Relaxed structures: I-42d CuBS2(101) on P2/c MgWO4(110)

3 cells of CuBS2(101) on 2 of MgWO4(110), with [13-1] along [1-11]; the film is strained by −1.8% and −4.7% in the plane and +2.5% along its normal. The learned potential PET-MAD placed the film on the substrate, for up to three pairs of terminations. DFT then relaxed up to 6 Å on each side of the interface, with the rest of the substrate held and the rest of the film rigid, and the same atoms of each slab alone.

The interface (30 B, 30 Cu, 24 Mg, 96 O, 60 S and 24 W atoms), relaxed in r2SCAN+rVV10:
264
Lattice="4.872 7.3233 0 -4.9433 7.3233 0 0 0 57.6" pbc="T T F"
O -1.287 5.766 6.667
O 3.62 5.766 6.667
O -0.767 1.623 6.754
O -0.803 8.947 6.754
Mg -1.015 3.64 7.326
Mg -1.05 10.963 7.326
W -1.322 7.37 7.474
W 3.585 7.37 7.474
O -2.994 7.723 7.864
O 1.914 7.723 7.864
O 0.702 4.314 7.966
O 0.666 11.637 7.966
O -0.485 7.082 9.037
O 4.423 7.082 9.037
O -1.992 3.335 9.069
O -2.027 10.659 9.069
W 1.337 4.274 9.611
W 1.301 11.598 9.611
Mg -3.662 7.864 9.734
Mg 1.245 7.864 9.734
O 0.424 2.377 9.903
O -2.863 5.898 9.871
O 2.045 5.898 9.871
O 0.389 9.7 9.903
O -0.233 4.605 10.652
O -1.933 8.434 10.738
O 2.974 8.434 10.738
O -0.269 11.929 10.652
Mg -1.169 6.408 10.9
Mg 3.738 6.408 10.9
W -1.123 2.708 10.958
W -1.158 10.032 10.958
O 2.236 3.671 11.449
O 2.2 10.994 11.449
O -4.378 7.337 11.621
O 0.529 7.337 11.621
O -0.402 2.607 12.594
O -0.437 9.931 12.594
O -2.075 6.281 12.731
O 2.833 6.281 12.731
W -3.627 7.255 13.241
W 1.28 7.255 13.241
Mg 1.298 3.538 13.287
Mg 1.262 10.861 13.287
O 0.379 5.346 13.501
O -2.891 8.876 13.464
O 2.016 8.876 13.464
O 0.343 12.669 13.501
O -1.909 4.041 14.333
O -0.272 7.57 14.295
O 4.636 7.57 14.295
O -1.945 11.364 14.333
Mg -1.156 2.055 14.509
Mg -1.191 9.378 14.509
W -1.173 5.661 14.555
W 3.734 5.661 14.555
O -2.726 6.636 15.066
O 2.182 6.636 15.066
O 0.544 2.985 15.203
O 0.509 10.309 15.203
O -0.437 5.57 16.188
O -0.473 12.893 16.188
O -2.111 9.243 16.325
O 2.797 9.243 16.325
W 1.28 2.894 16.836
W 1.245 10.218 16.836
Mg -3.645 6.501 16.881
Mg 1.262 6.501 16.881
O 0.379 0.985 17.095
O -2.891 4.515 17.058
O 2.016 4.515 17.058
O 0.343 8.309 17.095
O -0.272 3.209 17.89
O -1.945 7.003 17.927
O 2.963 7.003 17.927
O -0.308 10.533 17.89
Mg -1.191 5.018 18.104
W -1.209 8.624 18.149
W 3.699 8.624 18.149
Mg -1.227 12.341 18.104
O -2.761 9.598 18.66
O 2.146 9.598 18.66
O 0.509 5.948 18.797
O 0.473 13.271 18.797
O -0.437 1.209 19.782
O -0.473 8.533 19.782
O -2.111 4.882 19.92
O 2.797 4.882 19.92
W -3.663 5.857 20.43
W 1.245 5.857 20.43
Mg 1.263 2.14 20.476
Mg 1.227 9.463 20.476
O 0.343 3.948 20.69
O -2.927 7.477 20.652
O 1.981 7.477 20.652
O 0.308 11.271 20.69
O -0.308 6.172 21.484
O -1.981 9.966 21.521
O 2.927 9.966 21.521
O -0.343 13.495 21.484
W -1.209 4.263 21.744
Mg -1.227 7.98 21.698
Mg 3.681 7.98 21.698
W -1.245 11.586 21.744
O -2.761 5.238 22.254
O 2.146 5.237 22.254
O 0.509 1.587 22.391
O 0.473 8.911 22.391
O -0.444 4.178 23.355
O -0.513 11.484 23.379
O 2.747 7.851 23.525
O -2.112 7.855 23.558
W -3.699 8.785 24.018
W 1.221 8.779 24.011
Mg 1.258 5.108 24.108
Mg 1.182 12.431 24.059
O 1.934 10.413 24.233
O 2.015 3.061 24.268
O -4.583 6.915 24.296
O 0.309 6.929 24.312
O -0.295 1.802 25.076
O -1.995 5.585 25.115
Mg -1.19 3.613 25.176
O 2.941 5.622 25.158
O -0.23 9.131 25.292
Mg -1.213 10.965 25.298
W -1.264 7.188 25.393
W 3.694 7.235 25.425
O 0.479 4.448 25.925
O -2.79 8.151 25.937
O 2.151 8.222 25.922
O 0.489 11.9 25.995
O -1.925 3.683 27.012
O -0.539 7.082 27.01
O 4.456 7.126 26.979
O -2.019 10.849 27.114
Mg 0.729 8.545 27.267
W 1.216 3.836 27.454
W 1.408 11.669 27.509
Mg -3.659 7.824 27.838
O 0.474 2.3 28.062
O 0.573 10.245 28.249
O -3.302 5.937 28.346
O 1.09 5.126 28.628
Cu -0.962 1.592 29.576
Cu -0.647 10.628 29.839
Cu -0.367 5.583 29.857
S 3.399 6.751 29.883
S -1.865 8.84 29.865
S -1.686 3.882 30.005
Cu -3.023 5.705 30.538
Cu 1.85 8.125 30.729
Cu 1.914 3.233 30.759
S 0.024 7.043 31.398
S 0.027 11.965 31.393
S 0.098 2.177 31.537
B 3.58 5.999 31.642
B -1.451 8.242 31.664
B -1.367 3.377 31.818
S 2.043 4.916 32.182
S -2.932 7.204 32.248
S 1.955 9.693 32.319
B 0.492 5.824 32.834
B 0.427 10.7 32.832
B 0.53 0.922 32.88
S -0.998 9.463 33.099
S -0.939 4.625 33.177
S 3.972 7.057 33.169
Cu -2.591 10.824 33.929
Cu -2.594 5.871 34.004
Cu 2.315 8.307 34.006
S 0.866 1.889 34.526
S 0.806 6.764 34.506
S 0.763 11.639 34.505
Cu -0.709 3.434 35.019
Cu -0.733 8.316 35.019
Cu -0.757 13.199 35.019
S 2.572 4.591 35.875
S -2.347 7.032 35.875
S 2.548 9.473 35.875
B 1.147 5.814 36.175
B -3.773 8.255 36.175
B 1.123 10.696 36.175
S -0.361 4.817 36.741
S 4.535 7.258 36.741
S -0.384 9.7 36.741
B -1.878 5.817 37.298
B 3.018 8.259 37.298
B -1.902 10.7 37.298
S 1.604 7.029 37.596
S -3.316 9.47 37.596
S 1.58 11.911 37.596
Cu 0.008 3.427 38.456
Cu -0.016 8.309 38.456
Cu -0.039 13.191 38.456
S -1.524 6.751 38.97
S 3.372 9.192 38.97
S -1.548 11.633 38.97
Cu 1.895 5.875 39.483
Cu -3.025 8.316 39.483
Cu 1.871 10.758 39.483
S 0.28 4.591 40.339
S -4.639 7.032 40.339
S 0.256 9.473 40.339
B -1.145 5.814 40.639
B 3.751 8.255 40.639
B -1.169 10.696 40.639
S -2.653 4.817 41.205
S 2.243 7.258 41.205
S -2.676 9.7 41.205
B 0.75 3.376 41.761
B 0.726 8.259 41.761
B 0.702 13.141 41.761
S -0.665 2.147 42.059
S -0.688 7.029 42.059
S -0.712 11.911 42.059
Cu -2.284 3.427 42.919
Cu 2.612 5.868 42.919
Cu -2.308 8.309 42.919
S 1.103 4.31 43.433
S -3.816 6.751 43.433
S 1.08 9.192 43.433
Cu -0.374 0.993 43.946
Cu -0.397 5.875 43.946
Cu -0.421 10.758 43.946
S -2.012 4.591 44.802
S 2.884 7.032 44.802
S -2.036 9.473 44.802
B 1.482 3.373 45.102
B -3.437 5.814 45.102
B 1.459 8.255 45.102
S -0.025 2.376 45.668
S -0.049 7.258 45.668
S -0.073 12.141 45.668
B -1.558 3.378 46.216
B 3.337 5.819 46.216
B -1.582 8.26 46.216
S 1.919 4.601 46.51
S -3.001 7.042 46.51
S 1.895 9.483 46.51
Cu 0.302 0.967 47.412
Cu 0.278 5.849 47.412
Cu 0.254 10.731 47.412
S -1.256 4.301 47.883
S 3.64 6.742 47.883
S -1.28 9.183 47.883
Cu 2.222 3.481 48.414
Cu -2.697 5.922 48.414
Cu 2.199 8.363 48.414
S 0.573 2.232 49.241
S 0.549 7.114 49.241
S 0.525 11.996 49.241
B -0.969 3.375 49.582
B -0.993 8.257 49.582
B -1.016 13.14 49.582
B 0.843 5.56 50.129
B -4.076 8.001 50.129
B 0.82 10.442 50.129
S 2.494 4.786 50.264
S -2.426 7.227 50.264
S 2.47 9.668 50.264
S -0.509 4.63 50.929
S 4.387 7.071 50.929
S -0.533 9.512 50.929

The strained slab of I-42d CuBS2(101) alone (30 B, 30 Cu and 60 S atoms), relaxed in r2SCAN+rVV10:
120
Lattice="4.872 7.3233 0 -4.9433 7.3233 0 0 0 34.56" pbc="T T F"
S -1.932 3.958 6.75
S 3.159 6.398 6.749
S -1.368 9.177 6.811
Cu -0.834 5.776 6.866
Cu 4.306 8.138 6.9
Cu 0.652 10.217 6.865
Cu 2.024 3.207 7.629
Cu 1.88 8.097 7.563
Cu -3.137 5.712 7.658
S 0.114 2.256 8.285
S 0.067 7.051 8.324
S -0.014 11.911 8.371
B -1.3 8.408 8.545
B -1.403 3.425 8.555
B 3.515 5.859 8.567
S -2.873 7.374 9.055
S 2.01 4.835 9.16
S 1.984 9.702 9.169
B 0.532 0.977 9.708
B 0.484 5.806 9.736
B 0.467 10.737 9.788
S -0.961 4.607 10.012
S 3.992 7.063 10.006
S -0.925 9.498 10.07
Cu -2.56 5.972 10.805
Cu 2.348 8.31 10.88
Cu -2.581 10.779 10.87
S 0.85 1.902 11.387
S 0.818 6.768 11.393
S 0.829 11.687 11.419
Cu -0.692 3.451 11.902
Cu -0.716 8.333 11.902
Cu -0.74 13.215 11.902
S 2.589 4.608 12.758
S -2.331 7.049 12.758
S 2.565 9.49 12.758
B 1.164 5.831 13.058
B -3.756 8.272 13.058
B 1.14 10.713 13.058
S -0.344 4.834 13.624
S 4.552 7.275 13.624
S -0.368 9.716 13.624
B -1.861 5.834 14.181
B 3.034 8.275 14.181
B -1.885 10.716 14.181
S 1.62 7.045 14.479
S -3.299 9.486 14.479
S 1.597 11.928 14.479
Cu 0.025 3.443 15.339
Cu 0.001 8.325 15.339
Cu -0.023 13.208 15.339
S -1.508 6.767 15.853
S 3.388 9.208 15.853
S -1.531 11.65 15.853
Cu 1.911 5.892 16.365
Cu -3.008 8.333 16.365
Cu 1.888 10.774 16.365
S 0.297 4.608 17.221
S -4.623 7.049 17.221
S 0.273 9.49 17.221
B -1.128 5.831 17.521
B 3.767 8.272 17.521
B -1.152 10.713 17.521
S -2.636 4.834 18.087
S 2.26 7.275 18.087
S -2.66 9.716 18.087
B 0.766 3.393 18.644
B 0.743 8.275 18.644
B 0.719 13.157 18.644
S -0.648 2.163 18.942
S -0.672 7.045 18.942
S -0.695 11.928 18.942
Cu -2.267 3.443 19.802
Cu 2.629 5.884 19.802
Cu -2.291 8.325 19.802
S 1.12 4.326 20.316
S -3.8 6.767 20.316
S 1.096 9.209 20.316
Cu -0.357 1.01 20.828
Cu -0.381 5.892 20.828
Cu -0.404 10.774 20.828
S -1.995 4.608 21.684
S 2.901 7.049 21.684
S -2.019 9.49 21.684
B 1.499 3.389 21.984
B -3.421 5.831 21.984
B 1.475 8.272 21.984
S -0.008 2.393 22.55
S -0.032 7.275 22.55
S -0.056 12.157 22.55
B -1.542 3.394 23.099
B 3.354 5.835 23.099
B -1.566 8.277 23.099
S 1.936 4.617 23.393
S -2.984 7.058 23.393
S 1.912 9.499 23.393
Cu 0.318 0.983 24.295
Cu 0.295 5.866 24.295
Cu 0.271 10.748 24.295
S -1.239 4.317 24.766
S 3.657 6.758 24.766
S -1.263 9.2 24.766
Cu 2.239 3.497 25.297
Cu -2.681 5.939 25.297
Cu 2.215 8.38 25.297
S 0.589 2.248 26.123
S 0.566 7.131 26.123
S 0.542 12.013 26.123
B -0.952 3.392 26.465
B -0.976 8.274 26.465
B -1 13.156 26.465
B 0.86 5.576 27.012
B -4.06 8.018 27.012
B 0.836 10.459 27.012
S 2.51 4.803 27.147
S -2.409 7.244 27.147
S 2.486 9.685 27.147
S -0.492 4.647 27.811
S 4.404 7.088 27.811
S -0.516 9.529 27.811

The interface (30 B, 30 Cu, 24 Mg, 96 O, 60 S and 24 W atoms), relaxed in r2SCAN+rVV10:
264
Lattice="4.872 7.3233 0 -4.9433 7.3233 0 0 0 57.6" pbc="T T F"
O -1.287 5.766 6.669
O 3.62 5.766 6.669
O -0.767 1.623 6.757
O -0.803 8.947 6.757
Mg -1.015 3.64 7.328
Mg -1.05 10.963 7.328
W -1.322 7.37 7.477
W 3.585 7.37 7.477
O -2.994 7.723 7.867
O 1.914 7.723 7.867
O 0.702 4.314 7.968
O 0.666 11.637 7.968
O -0.485 7.082 9.04
O 4.423 7.082 9.04
O -1.992 3.335 9.072
O -2.027 10.659 9.072
W 1.337 4.274 9.614
W 1.301 11.598 9.614
Mg -3.662 7.864 9.737
Mg 1.245 7.864 9.737
O 0.424 2.377 9.905
O -2.863 5.898 9.873
O 2.045 5.898 9.873
O 0.389 9.7 9.905
O -0.233 4.605 10.655
O -1.933 8.434 10.741
O 2.974 8.434 10.741
O -0.269 11.929 10.655
Mg -1.169 6.408 10.903
Mg 3.738 6.408 10.903
W -1.123 2.708 10.96
W -1.158 10.032 10.96
O 2.236 3.671 11.451
O 2.2 10.994 11.451
O -4.378 7.337 11.624
O 0.529 7.337 11.624
O -0.402 2.607 12.597
O -0.437 9.931 12.597
O -2.075 6.281 12.734
O 2.833 6.281 12.734
W -3.627 7.255 13.244
W 1.28 7.255 13.244
Mg 1.298 3.538 13.29
Mg 1.262 10.861 13.29
O 0.379 5.346 13.504
O -2.891 8.876 13.466
O 2.016 8.876 13.466
O 0.343 12.669 13.504
O -1.909 4.041 14.335
O -0.272 7.57 14.298
O 4.636 7.57 14.298
O -1.945 11.364 14.335
Mg -1.156 2.055 14.512
Mg -1.191 9.378 14.512
W -1.173 5.661 14.558
W 3.734 5.661 14.558
O -2.726 6.636 15.068
O 2.182 6.636 15.068
O 0.544 2.985 15.205
O 0.509 10.309 15.205
O -0.437 5.57 16.191
O -0.473 12.893 16.191
O -2.111 9.243 16.328
O 2.797 9.243 16.328
W 1.28 2.894 16.838
W 1.245 10.218 16.838
Mg -3.645 6.501 16.884
Mg 1.262 6.501 16.884
O 0.379 0.985 17.098
O -2.891 4.515 17.061
O 2.016 4.515 17.061
O 0.343 8.309 17.098
O -0.272 3.209 17.892
O -1.945 7.003 17.93
O 2.963 7.003 17.93
O -0.308 10.533 17.892
Mg -1.191 5.018 18.106
Mg -1.227 12.341 18.106
W -1.209 8.624 18.152
W 3.699 8.624 18.152
O -2.761 9.598 18.663
O 2.146 9.598 18.663
O 0.509 5.948 18.799
O 0.473 13.271 18.799
O -0.437 1.209 19.785
O -0.473 8.533 19.785
O -2.111 4.882 19.922
O 2.797 4.882 19.922
W -3.663 5.857 20.433
W 1.245 5.857 20.433
Mg 1.263 2.14 20.478
Mg 1.227 9.463 20.478
O 0.343 3.948 20.692
O -2.927 7.477 20.655
O 1.981 7.477 20.655
O 0.308 11.271 20.692
O -0.308 6.172 21.487
O -1.981 9.966 21.524
O 2.927 9.966 21.524
O -0.343 13.495 21.487
W -1.209 4.263 21.746
Mg -1.227 7.98 21.701
Mg 3.681 7.98 21.701
W -1.245 11.586 21.746
O -2.761 5.238 22.257
O 2.146 5.237 22.257
O 0.509 1.587 22.394
O 0.473 8.911 22.394
O -0.453 4.178 23.361
O -0.501 11.51 23.379
O -2.158 7.839 23.539
O 2.745 7.847 23.527
W -3.708 8.808 24.028
W 1.204 8.795 24.025
Mg 1.256 5.106 24.084
Mg 1.192 12.446 24.095
O 1.901 10.437 24.25
O 2.014 3.08 24.259
O -4.608 6.912 24.31
O 0.313 6.902 24.342
O -0.318 1.822 25.056
O -2.001 5.601 25.117
O -0.337 9.114 25.122
Mg -1.228 3.621 25.194
O 2.954 5.613 25.161
Mg -1.163 10.956 25.274
W -1.275 7.22 25.378
W 3.679 7.255 25.414
O 0.44 4.413 25.943
O -2.841 8.156 25.933
O 2.123 8.238 25.878
O 0.491 11.827 26.209
O -1.956 3.585 27.029
O -0.656 7.105 27.028
O 4.457 7.263 26.985
O -2.012 10.871 27.061
W 1.475 4.452 27.397
O 1.846 6.135 27.624
Mg 1.063 7.914 27.58
W 1.368 11.307 27.703
Mg -3.585 7.615 27.821
O 0.689 9.741 28.134
O -3.725 5.773 28.648
O 0.763 3.72 28.901
S -2.43 9.027 29.669
S -2.231 4.207 29.942
B 1.084 2.985 30.117
S 2.642 6.828 30.094
B 1.152 12.727 30.091
S -0.421 6.866 30.525
S -0.468 11.724 30.502
S -0.413 1.905 30.594
B 1.21 7.64 30.836
B 3.029 5.373 31.232
B -1.957 7.842 31.161
B -1.845 2.907 31.274
S 1.583 4.167 31.544
S -3.381 6.641 31.5
S 1.457 9.217 31.652
Cu -0.052 5.485 32.302
Cu -0.212 10.466 32.342
Cu -0.055 0.598 32.37
S -1.615 8.783 32.843
S -1.549 3.915 32.907
S 3.348 6.315 32.93
Cu 1.812 2.992 33.407
Cu -3.111 5.448 33.366
Cu 1.793 7.866 33.375
S 0.141 6.614 34.243
S 0.178 1.732 34.262
S 0.131 11.508 34.269
B -1.286 7.844 34.533
B -1.246 2.959 34.556
B -1.297 12.721 34.576
S 2.118 4.4 35.119
S -2.801 6.841 35.119
S 2.094 9.282 35.119
B 0.601 5.4 35.676
B -4.319 7.841 35.676
B 0.577 10.282 35.676
S -0.814 4.17 35.974
S 4.082 6.611 35.974
S -0.837 9.052 35.974
Cu -2.433 5.45 36.834
Cu 2.463 7.891 36.834
Cu -2.457 10.332 36.834
S 0.954 6.333 37.348
S -3.965 8.774 37.348
S 0.931 11.215 37.348
Cu -0.522 3.016 37.86
Cu -0.546 7.899 37.86
Cu -0.57 12.781 37.86
S 2.759 4.173 38.716
S -2.161 6.614 38.716
S 2.735 9.055 38.716
B 1.333 5.396 39.016
B -3.586 7.837 39.016
B 1.31 10.278 39.016
S -0.174 4.4 39.582
S -0.198 9.282 39.582
S -0.221 14.164 39.582
B -1.691 5.4 40.139
B 3.204 7.841 40.139
B -1.715 10.282 40.139
S 1.79 6.611 40.437
S -3.129 9.052 40.437
S 1.766 11.493 40.437
Cu 0.195 3.009 41.297
Cu 0.171 7.891 41.297
Cu 0.147 12.773 41.297
S -1.338 6.333 41.811
S 3.558 8.774 41.811
S -1.361 11.215 41.811
Cu 2.081 5.458 42.323
Cu -2.838 7.899 42.323
Cu 2.058 10.34 42.323
S 0.467 4.173 43.179
S -4.453 6.614 43.179
S 0.443 9.056 43.179
B -0.959 5.396 43.479
B 3.937 7.837 43.479
B -0.982 10.278 43.479
S -2.466 4.4 44.045
S 2.43 6.841 44.045
S -2.49 9.282 44.045
B 0.936 2.959 44.602
B 0.912 7.841 44.602
B 0.889 12.723 44.602
S -0.478 1.729 44.9
S -0.502 6.611 44.9
S -0.526 11.493 44.9
Cu 2.799 5.45 45.76
Cu -2.121 7.891 45.76
Cu 2.775 10.332 45.76
S 1.264 3.895 46.268
S -3.655 6.336 46.268
S 1.24 8.777 46.268
Cu -0.228 0.571 46.779
Cu -0.252 5.453 46.779
Cu -0.276 10.335 46.779
S -1.879 4.18 47.65
S 3.017 6.621 47.65
S -1.903 9.062 47.65
B 1.602 2.945 47.924
B -3.317 5.386 47.924
B 1.579 7.827 47.924
S 0.08 1.957 48.517
S 0.056 6.839 48.517
S 0.032 11.722 48.517
B -1.427 2.991 49.108
B 3.469 5.432 49.108
B -1.451 7.873 49.108
S 2.001 4.216 49.315
S -2.919 6.657 49.315
S 1.977 9.098 49.315
Cu 0.182 0.318 50.013
Cu 0.158 5.2 50.013
Cu 0.134 10.083 50.013
Cu -2.256 5.266 50.763
Cu 2.64 7.707 50.763
Cu -2.279 10.148 50.763
S -1.058 3.551 50.922
S 3.838 5.992 50.922
S -1.082 8.433 50.922

The strained slab of I-42d CuBS2(101) alone (30 B, 30 Cu and 60 S atoms), relaxed in r2SCAN+rVV10:
120
Lattice="4.872 7.3233 0 -4.9433 7.3233 0 0 0 34.56" pbc="T T F"
S -2.314 4.201 6.755
S 2.581 6.642 6.755
S -2.338 9.083 6.755
S -0.393 1.927 7.414
S -0.417 6.809 7.414
S -0.44 11.691 7.414
B 1.258 2.692 7.554
B 1.234 7.575 7.554
B 1.211 12.457 7.554
B -1.828 2.954 8.096
B 3.068 5.395 8.096
B -1.852 7.836 8.096
S 1.545 4.243 8.445
S -3.374 6.684 8.445
S 1.521 9.125 8.445
Cu -0.077 0.616 9.239
Cu -0.101 5.498 9.238
Cu -0.124 10.38 9.239
S -1.55 3.883 9.789
S 3.345 6.324 9.789
S -1.574 8.765 9.789
Cu 1.829 2.998 10.262
Cu -3.091 5.439 10.262
Cu 1.805 7.88 10.262
S 0.19 1.732 11.151
S 0.166 6.615 11.151
S 0.142 11.497 11.151
B -1.236 2.957 11.448
B -1.26 7.839 11.448
B -1.284 12.721 11.448
S 2.134 4.394 12.012
S -2.786 6.835 12.012
S 2.11 9.276 12.012
B 0.617 5.394 12.569
B -4.303 7.835 12.569
B 0.593 10.277 12.569
S -0.798 4.165 12.867
S 4.098 6.606 12.867
S -0.821 9.047 12.867
Cu -2.417 5.444 13.726
Cu 2.479 7.886 13.726
Cu -2.441 10.327 13.726
S 0.97 6.328 14.241
S -3.949 8.769 14.241
S 0.947 11.21 14.241
Cu -0.507 3.011 14.753
Cu -0.53 7.893 14.753
Cu -0.554 12.775 14.753
S -2.145 6.609 15.609
S 2.751 9.05 15.609
S -2.169 11.491 15.609
B 1.349 5.391 15.909
B -3.57 7.832 15.909
B 1.326 10.273 15.909
S -0.158 4.394 16.475
S -0.182 9.276 16.475
S -0.206 14.159 16.475
B -1.675 5.394 17.032
B 3.22 7.835 17.032
B -1.699 10.277 17.032
S 1.806 6.606 17.33
S -3.113 9.047 17.33
S 1.782 11.488 17.33
Cu 0.211 3.003 18.19
Cu 0.187 7.886 18.19
Cu 0.163 12.768 18.19
S -1.322 6.328 18.704
S 3.574 8.769 18.704
S -1.345 11.21 18.704
Cu 2.097 5.452 19.216
Cu -2.822 7.893 19.216
Cu 2.073 10.334 19.216
S 0.483 4.168 20.072
S -4.437 6.609 20.072
S 0.459 9.05 20.072
B -0.943 5.391 20.372
B 3.953 7.832 20.372
B -0.966 10.273 20.372
S -2.45 4.394 20.938
S 2.446 6.835 20.938
S -2.474 9.276 20.938
B 0.952 2.953 21.495
B 0.928 7.835 21.495
B 0.905 12.718 21.495
S -0.462 1.723 21.793
S -0.486 6.606 21.793
S -0.51 11.488 21.793
Cu 2.814 5.444 22.653
Cu -2.105 7.886 22.653
Cu 2.791 10.327 22.653
S 1.28 3.89 23.16
S -3.639 6.331 23.16
S 1.256 8.772 23.16
Cu -0.212 0.565 23.672
Cu -0.236 5.448 23.672
Cu -0.26 10.33 23.672
S -1.863 4.174 24.543
S 3.033 6.615 24.543
S -1.887 9.057 24.543
B 1.618 2.939 24.817
B -3.301 5.38 24.817
B 1.595 7.822 24.817
S 0.096 1.952 25.41
S 0.072 6.834 25.41
S 0.048 11.716 25.41
B -1.411 2.986 26.001
B 3.484 5.427 26.001
B -1.435 7.868 26.001
S 2.016 4.211 26.208
S -2.903 6.652 26.208
S 1.993 9.093 26.208
Cu 0.198 0.313 26.906
Cu 0.174 5.195 26.906
Cu 0.15 10.077 26.906
Cu -2.24 5.26 27.656
Cu 2.656 7.701 27.656
Cu -2.264 10.143 27.656
S -1.042 3.546 27.815
S 3.854 5.987 27.815
S -1.066 8.428 27.815
